Relaxed structures from a DFT study of these cases:
- Hf in place of one Ru atom in the top plane of the Ru(10-10) surface
- Hf in place of one Ru atom 0.7 Å below the Ru(10-10) surface
- Hf in place of one Ru atom 3.0 Å below the Ru(10-10) surface
- Hf in place of one Ru atom 4.6 Å below the Ru(10-10) surface

They can include metastable forms, forms that only their symmetry keeps from distorting, and reference structures, such as a clean host or a free molecule. Many lattices were held, and may come from another functional. Learned potentials proposed many of the starting structures, and made any amorphous part.

A slab (1 Hf and 59 Ru atoms), relaxed in rev-vdW-DF2 with the first 18 atoms held:
60
Lattice="8.127 0 0 0 8.5463 0 0 0 23.7" pbc="T T F"
Ru 1.355 1.068 5.5
Ru 4.064 1.068 5.5
Ru 6.772 1.068 5.5
Ru 1.355 5.341 5.5
Ru 4.064 5.341 5.5
Ru 6.772 5.341 5.5
Ru 0 3.205 6.282
Ru 2.709 3.205 6.282
Ru 5.418 3.205 6.282
Ru 0 7.478 6.282
Ru 2.709 7.478 6.282
Ru 5.418 7.478 6.282
Ru 0 1.068 7.846
Ru 2.709 1.068 7.846
Ru 5.418 1.068 7.846
Ru 0 5.341 7.846
Ru 2.709 5.341 7.846
Ru 5.418 5.341 7.846
Ru 1.354 3.205 8.597
Ru 4.063 3.205 8.595
Ru 6.773 3.205 8.595
Ru 1.354 7.478 8.603
Ru 4.065 7.478 8.593
Ru 6.771 7.478 8.593
Ru 1.354 1.067 10.179
Ru 4.064 1.07 10.178
Ru 6.772 1.07 10.178
Ru 1.355 5.343 10.179
Ru 4.064 5.341 10.178
Ru 6.772 5.341 10.178
Ru 2.711 3.205 10.951
Ru 5.418 3.205 10.953
Ru 8.125 3.205 10.951
Ru 2.71 7.478 10.95
Ru 5.418 7.478 10.966
Ru 8.126 7.479 10.951
Ru 2.713 1.065 12.535
Ru 8.123 1.066 12.535
Ru 2.713 5.346 12.535
Ru 8.123 5.345 12.535
Ru 5.418 1.064 12.557
Ru 5.418 5.347 12.557
Ru 1.355 3.206 13.291
Ru 4.066 3.206 13.3
Ru 6.77 3.206 13.301
Ru 1.355 7.479 13.299
Ru 4.084 7.479 13.298
Ru 6.753 7.479 13.299
Ru 1.355 1.082 14.854
Ru 4.069 1.077 14.857
Ru 6.767 1.077 14.857
Ru 1.355 5.33 14.854
Ru 4.069 5.335 14.857
Ru 6.768 5.335 14.857
Ru 5.418 3.206 15.539
Ru 0.016 3.206 15.55
Ru 2.694 3.206 15.551
Ru 0.088 7.479 15.552
Ru 2.623 7.479 15.552
Hf 5.418 7.479 15.837

A slab (1 Hf and 59 Ru atoms), relaxed in rev-vdW-DF2 with the first 18 atoms held:
60
Lattice="8.127 0 0 0 8.5463 0 0 0 23.7" pbc="T T F"
Ru 1.355 1.068 5.5
Ru 4.064 1.068 5.5
Ru 6.772 1.068 5.5
Ru 1.355 5.341 5.5
Ru 4.064 5.341 5.5
Ru 6.772 5.341 5.5
Ru 0 3.205 6.282
Ru 2.709 3.205 6.282
Ru 5.418 3.205 6.282
Ru 0 7.478 6.282
Ru 2.709 7.478 6.282
Ru 5.418 7.478 6.282
Ru 0 1.068 7.846
Ru 2.709 1.068 7.846
Ru 5.418 1.068 7.846
Ru 0 5.341 7.846
Ru 2.709 5.341 7.846
Ru 5.418 5.341 7.846
Ru 1.355 3.204 8.599
Ru 4.064 3.205 8.596
Ru 6.772 3.205 8.596
Ru 1.354 7.479 8.599
Ru 4.064 7.478 8.596
Ru 6.772 7.478 8.596
Ru 1.354 1.069 10.188
Ru 4.058 1.068 10.182
Ru 6.777 1.068 10.182
Ru 1.354 5.342 10.183
Ru 4.061 5.342 10.178
Ru 6.774 5.341 10.178
Ru 5.417 3.205 10.948
Ru 5.417 7.478 10.948
Ru 0.002 3.205 10.957
Ru 2.706 3.205 10.957
Ru 0.002 7.478 10.957
Ru 2.706 7.478 10.957
Ru 2.721 1.069 12.528
Ru 5.418 1.069 12.537
Ru 8.115 1.069 12.527
Ru 2.718 5.342 12.539
Ru 5.418 5.342 12.523
Ru 8.117 5.342 12.538
Ru 1.355 3.207 13.325
Ru 4.051 3.202 13.315
Ru 6.785 3.202 13.315
Ru 1.355 7.477 13.325
Ru 4.051 7.482 13.315
Ru 6.785 7.481 13.315
Ru 1.353 5.341 14.841
Ru 4.098 5.342 14.836
Ru 6.737 5.342 14.836
Ru 4.091 1.069 14.884
Ru 6.743 1.069 14.883
Hf 1.354 1.069 15.058
Ru 5.418 3.188 15.565
Ru 2.771 3.311 15.594
Ru 8.065 3.311 15.593
Ru 2.77 7.373 15.593
Ru 8.064 7.373 15.593
Ru 5.417 7.497 15.564

A slab (1 Hf and 59 Ru atoms), relaxed in rev-vdW-DF2 with the first 18 atoms held:
60
Lattice="8.127 0 0 0 8.5463 0 0 0 23.7" pbc="T T F"
Ru 1.355 1.068 5.5
Ru 4.064 1.068 5.5
Ru 6.772 1.068 5.5
Ru 1.355 5.341 5.5
Ru 4.064 5.341 5.5
Ru 6.772 5.341 5.5
Ru 0 3.205 6.282
Ru 2.709 3.205 6.282
Ru 5.418 3.205 6.282
Ru 0 7.478 6.282
Ru 2.709 7.478 6.282
Ru 5.418 7.478 6.282
Ru 0 1.068 7.846
Ru 2.709 1.068 7.846
Ru 5.418 1.068 7.846
Ru 0 5.341 7.846
Ru 2.709 5.341 7.846
Ru 5.418 5.341 7.846
Ru 1.357 3.205 8.595
Ru 4.063 3.206 8.602
Ru 6.77 3.205 8.595
Ru 1.357 7.478 8.595
Ru 4.063 7.477 8.602
Ru 6.77 7.478 8.595
Ru 1.38 1.068 10.158
Ru 4.063 1.068 10.191
Ru 6.746 1.068 10.158
Ru 1.377 5.342 10.181
Ru 4.064 5.341 10.187
Ru 6.751 5.342 10.181
Ru 0 3.25 10.931
Ru 0 7.433 10.931
Ru 2.701 3.202 10.973
Ru 5.426 3.202 10.973
Ru 2.701 7.481 10.973
Ru 5.426 7.481 10.973
Ru 2.716 5.342 12.537
Ru 5.41 5.342 12.537
Hf 0 1.069 12.571
Ru 2.746 1.068 12.556
Ru 5.38 1.068 12.556
Ru 0 5.342 12.553
Ru 4.063 3.207 13.336
Ru 4.063 7.476 13.336
Ru 1.372 3.25 13.351
Ru 6.754 3.25 13.352
Ru 1.372 7.434 13.351
Ru 6.754 7.434 13.352
Ru 1.36 1.069 14.948
Ru 4.063 1.068 14.881
Ru 6.767 1.069 14.948
Ru 1.358 5.342 14.897
Ru 4.063 5.342 14.88
Ru 6.768 5.342 14.898
Ru 0 3.22 15.57
Ru 2.717 3.213 15.592
Ru 5.409 3.213 15.592
Ru 0 7.463 15.57
Ru 2.717 7.471 15.592
Ru 5.409 7.471 15.592

A slab (1 Hf and 59 Ru atoms), relaxed in rev-vdW-DF2 with the first 18 atoms held:
60
Lattice="8.127 0 0 0 8.5463 0 0 0 23.7" pbc="T T F"
Ru 1.355 1.068 5.5
Ru 4.064 1.068 5.5
Ru 6.772 1.068 5.5
Ru 1.355 5.341 5.5
Ru 4.064 5.341 5.5
Ru 6.772 5.341 5.5
Ru 0 3.205 6.282
Ru 2.709 3.205 6.282
Ru 5.418 3.205 6.282
Ru 0 7.478 6.282
Ru 2.709 7.478 6.282
Ru 5.418 7.478 6.282
Ru 0 1.068 7.846
Ru 2.709 1.068 7.846
Ru 5.418 1.068 7.846
Ru 0 5.341 7.846
Ru 2.709 5.341 7.846
Ru 5.418 5.341 7.846
Ru 1.35 3.205 8.577
Ru 4.063 3.205 8.607
Ru 6.777 3.205 8.577
Ru 1.356 7.478 8.559
Ru 4.063 7.478 8.615
Ru 6.771 7.478 8.559
Ru 1.374 1.119 10.171
Ru 4.063 1.075 10.199
Ru 6.752 1.119 10.172
Ru 1.374 5.291 10.171
Ru 4.063 5.335 10.199
Ru 6.752 5.291 10.171
Ru -0.001 3.205 10.98
Ru 2.715 3.205 11
Ru 5.411 3.205 11
Hf 0 7.478 10.983
Ru 2.744 7.478 10.974
Ru 5.382 7.478 10.974
Ru 2.695 1.064 12.562
Ru 5.43 1.064 12.562
Ru 8.126 1.112 12.612
Ru 2.695 5.345 12.562
Ru 5.43 5.345 12.562
Ru 8.126 5.297 12.612
Ru 4.062 3.205 13.336
Ru 4.063 7.478 13.342
Ru 1.381 3.205 13.352
Ru 6.743 3.205 13.352
Ru 1.37 7.478 13.397
Ru 6.755 7.478 13.396
Ru 1.357 1.076 14.909
Ru 4.062 1.073 14.899
Ru 6.767 1.075 14.909
Ru 1.357 5.334 14.909
Ru 4.062 5.336 14.899
Ru 6.767 5.334 14.909
Ru 2.715 3.205 15.595
Ru 5.409 3.204 15.595
Ru 8.125 3.204 15.595
Ru -0.001 7.478 15.609
Ru 2.722 7.478 15.599
Ru 5.403 7.478 15.599
